Relaxed structures: R-3 YI3(0001) on P4/nmm TmOI(001)

3 cells of YI3(0001) on 10 of TmOI(001), with [1-210] along [100]; the film is strained by +2.6% and −1.2% in the plane and −0.1% along its normal. The learned potential PET-MAD placed the film on the substrate, for up to three pairs of terminations. DFT then relaxed up to 6 Å on each side of the interface, with the rest of the substrate held and the rest of the film rigid, and the same atoms of each slab alone.

The interface (94 I, 40 O, 40 Tm and 18 Y atoms), relaxed in r2SCAN+rVV10:
192
Lattice="-7.7054 0 0 -3.8527 -19.2636 0 0 0 50.4" pbc="T T F"
I -9.633 -15.412 7.07
I -5.78 -15.412 7.07
I -9.633 -11.56 7.07
I -5.78 -11.56 7.07
I -5.78 -7.707 7.07
I -1.927 -7.707 7.07
I -5.78 -3.854 7.07
I -1.927 -3.854 7.07
I -5.78 -0.001 7.07
I -1.927 -0.001 7.07
Tm -7.705 -17.34 8.99
Tm -3.852 -17.34 8.99
Tm -7.705 -13.487 8.99
Tm -3.852 -13.487 8.99
Tm -7.705 -9.634 8.99
Tm -3.852 -9.634 8.99
Tm -7.705 -5.781 8.99
Tm -3.852 -5.781 8.99
Tm -7.705 -1.929 8.99
Tm -3.852 -1.929 8.99
O -9.631 -17.339 10.105
O -5.778 -17.339 10.105
O -7.704 -15.412 10.105
O -3.851 -15.412 10.105
O -9.631 -13.486 10.105
O -5.778 -13.486 10.105
O -7.704 -11.56 10.105
O -3.851 -11.56 10.105
O -9.631 -9.633 10.105
O -5.778 -9.633 10.105
O -7.704 -7.707 10.105
O -3.851 -7.707 10.105
O -5.778 -5.781 10.105
O -1.926 -5.781 10.105
O -7.704 -3.854 10.105
O -3.851 -3.854 10.105
O -5.778 -1.928 10.105
O -1.926 -1.928 10.105
O -7.704 -0.002 10.105
O -3.851 -0.002 10.105
Tm -9.632 -15.411 11.217
Tm -5.779 -15.411 11.217
Tm -9.632 -11.558 11.217
Tm -5.779 -11.558 11.217
Tm -5.779 -7.705 11.217
Tm -1.926 -7.705 11.217
Tm -5.779 -3.853 11.217
Tm -1.926 -3.853 11.217
Tm -5.779 0 11.217
Tm -1.926 0 11.217
I -7.705 -17.337 13.109
I -3.853 -17.337 13.109
I -7.705 -13.485 13.109
I -3.853 -13.485 13.109
I -7.705 -9.632 13.109
I -3.853 -9.632 13.109
I -7.705 -5.779 13.109
I -3.853 -5.779 13.109
I -7.705 -1.926 13.109
I -3.853 -1.926 13.109
I -9.632 -15.411 16.347
I -5.779 -15.411 16.347
I -9.632 -11.558 16.347
I -5.779 -11.558 16.347
I -5.779 -7.705 16.347
I -1.926 -7.705 16.347
I -5.779 -3.853 16.347
I -1.926 -3.853 16.347
I -5.779 0 16.347
I -1.926 0 16.347
Tm -7.705 -17.337 18.245
Tm -3.852 -17.337 18.245
Tm -7.704 -13.484 18.245
Tm -3.851 -13.484 18.244
Tm -7.705 -9.631 18.244
Tm -3.852 -9.631 18.244
Tm -7.705 -5.779 18.245
Tm -3.852 -5.778 18.245
Tm -7.704 -1.926 18.246
Tm -3.85 -1.926 18.245
O -9.632 -17.337 19.302
O -5.779 -17.337 19.305
O -7.704 -15.411 19.302
O -3.852 -15.41 19.304
O -9.631 -13.484 19.303
O -5.777 -13.484 19.302
O -7.704 -11.557 19.302
O -3.851 -11.558 19.302
O -9.63 -9.631 19.303
O -5.778 -9.631 19.301
O -7.706 -7.705 19.303
O -3.852 -7.705 19.302
O -5.779 -5.778 19.301
O -1.926 -5.778 19.305
O -7.705 -3.852 19.304
O -3.85 -3.852 19.304
O -5.776 -1.926 19.302
O -1.924 -1.926 19.306
O -3.85 0 19.305
O 0.001 0.001 19.304
Tm -9.631 -15.41 20.361
Tm -5.778 -15.41 20.361
Tm -9.63 -11.557 20.36
Tm -5.778 -11.557 20.36
Tm -5.778 -7.705 20.359
Tm -1.926 -7.705 20.361
Tm -5.778 -3.853 20.361
Tm -1.925 -3.853 20.363
Tm -5.778 0.001 20.361
Tm -1.925 0.001 20.363
I -7.695 -13.484 22.248
I -3.854 -9.63 22.247
I -7.721 -17.336 22.258
I -3.861 -17.335 22.259
I -3.843 -13.481 22.264
I -7.698 -9.632 22.262
I -7.708 -5.781 22.259
I -3.868 -5.779 22.254
I -7.677 -1.926 22.254
I -3.839 -1.927 22.265
I -5.878 -12.306 25.845
I -5.638 -8.09 25.839
I -9.669 -18.79 25.899
I -5.799 -16.69 25.941
I -9.506 -14.583 25.871
I -9.721 -10.34 25.873
I -1.958 -5.936 25.932
I -5.85 -3.881 25.868
I -1.825 -1.679 25.931
Y -8.312 -16.718 27.648
Y -8.352 -12.386 27.615
Y -4.505 -10.276 27.615
Y -4.477 -5.936 27.623
Y -4.452 -18.786 27.653
Y -8.321 -3.851 27.654
I -3.149 -12.362 29.341
I -6.944 -18.767 29.396
I -10.798 -16.733 29.4
I -7.161 -14.524 29.394
I -7.003 -10.306 29.351
I -3.326 -8.12 29.381
I -6.957 -5.924 29.376
I -3.121 -3.883 29.382
I -7.134 -1.692 29.412
I -9.43 -18.822 32.796
I -5.764 -16.617 32.819
I -9.63 -14.584 32.818
I -5.577 -12.4 32.796
I -9.616 -10.196 32.819
I -5.778 -8.163 32.818
I -1.724 -5.979 32.796
I -5.764 -3.775 32.819
I -1.925 -1.742 32.818
Y -8.267 -16.649 34.551
Y -4.414 -14.556 34.574
Y -4.414 -10.228 34.551
Y -8.267 -8.134 34.574
Y -8.267 -3.807 34.551
Y -4.414 -1.713 34.574
I -7.097 -18.808 36.326
I -10.758 -16.627 36.304
I -6.919 -14.588 36.304
I -3.245 -12.387 36.326
I -6.905 -10.206 36.304
I -3.066 -8.166 36.304
I -7.097 -5.966 36.326
I -3.053 -3.785 36.304
I -6.919 -1.745 36.304
I -5.521 -16.669 39.732
I -9.374 -10.248 39.732
I -5.521 -3.827 39.732
I -9.581 -18.859 39.77
I -9.58 -14.476 39.769
I -5.728 -12.438 39.77
I -5.727 -8.055 39.769
I -1.876 -6.017 39.77
I -1.874 -1.633 39.769
Y -4.372 -18.836 41.507
Y -4.374 -14.502 41.507
Y -8.225 -12.415 41.507
Y -8.227 -8.081 41.507
Y -4.372 -5.994 41.507
Y -4.374 -1.659 41.507
I -6.861 -18.86 43.246
I -6.863 -14.482 43.249
I -3.008 -12.439 43.246
I -3.01 -8.061 43.249
I -6.861 -6.018 43.246
I -6.863 -1.639 43.249
I -10.916 -16.669 43.269
I -7.063 -10.248 43.269
I -3.21 -3.826 43.269

The strained slab of R-3 YI3(0001) alone (54 I and 18 Y atoms), relaxed in r2SCAN+rVV10:
72
Lattice="-7.7054 0 0 -3.8527 -19.2636 0 0 0 30.72" pbc="T T F"
I -9.665 -18.76 6.677
I -5.816 -16.717 6.678
I -9.461 -14.535 6.653
I -5.809 -12.341 6.677
I -9.665 -10.299 6.681
I -5.61 -8.112 6.651
I -1.957 -5.919 6.676
I -5.816 -3.878 6.681
I -1.762 -1.694 6.652
Y -4.453 -18.786 8.408
Y -8.304 -16.7 8.424
Y -8.301 -12.366 8.412
Y -4.449 -10.278 8.419
Y -4.448 -5.944 8.409
Y -8.305 -3.858 8.425
I -3.092 -12.348 10.15
I -6.947 -18.772 10.152
I -10.804 -16.721 10.153
I -7.138 -14.529 10.182
I -6.947 -10.3 10.155
I -3.288 -8.107 10.181
I -6.944 -5.927 10.152
I -3.097 -3.88 10.159
I -7.148 -1.684 10.183
I -9.418 -18.815 13.596
I -5.751 -16.611 13.619
I -9.618 -14.578 13.619
I -5.565 -12.394 13.596
I -9.604 -10.189 13.619
I -5.765 -8.156 13.619
I -1.712 -5.973 13.596
I -5.751 -3.768 13.619
I -1.913 -1.735 13.619
Y -8.254 -16.643 15.351
Y -4.402 -14.549 15.374
Y -4.402 -10.221 15.351
Y -8.255 -8.128 15.374
Y -8.254 -3.8 15.351
Y -4.402 -1.707 15.374
I -7.085 -18.802 17.126
I -10.746 -16.621 17.104
I -6.907 -14.581 17.104
I -3.232 -12.38 17.126
I -6.893 -10.2 17.104
I -3.054 -8.16 17.104
I -7.085 -5.959 17.126
I -3.04 -3.778 17.104
I -6.907 -1.738 17.104
I -5.509 -16.663 20.532
I -9.362 -10.242 20.532
I -5.509 -3.821 20.532
I -9.569 -18.852 20.57
I -9.567 -14.469 20.569
I -5.716 -12.431 20.57
I -5.715 -8.048 20.569
I -1.863 -6.01 20.57
I -1.862 -1.627 20.569
Y -4.36 -18.83 22.307
Y -4.362 -14.495 22.307
Y -8.213 -12.409 22.307
Y -8.214 -8.074 22.307
Y -4.36 -5.987 22.307
Y -4.362 -1.653 22.307
I -6.849 -18.854 24.046
I -6.851 -14.475 24.049
I -2.996 -12.432 24.046
I -2.998 -8.054 24.049
I -6.849 -6.011 24.046
I -6.851 -1.633 24.049
I -10.903 -16.662 24.069
I -7.051 -10.241 24.069
I -3.198 -3.82 24.069
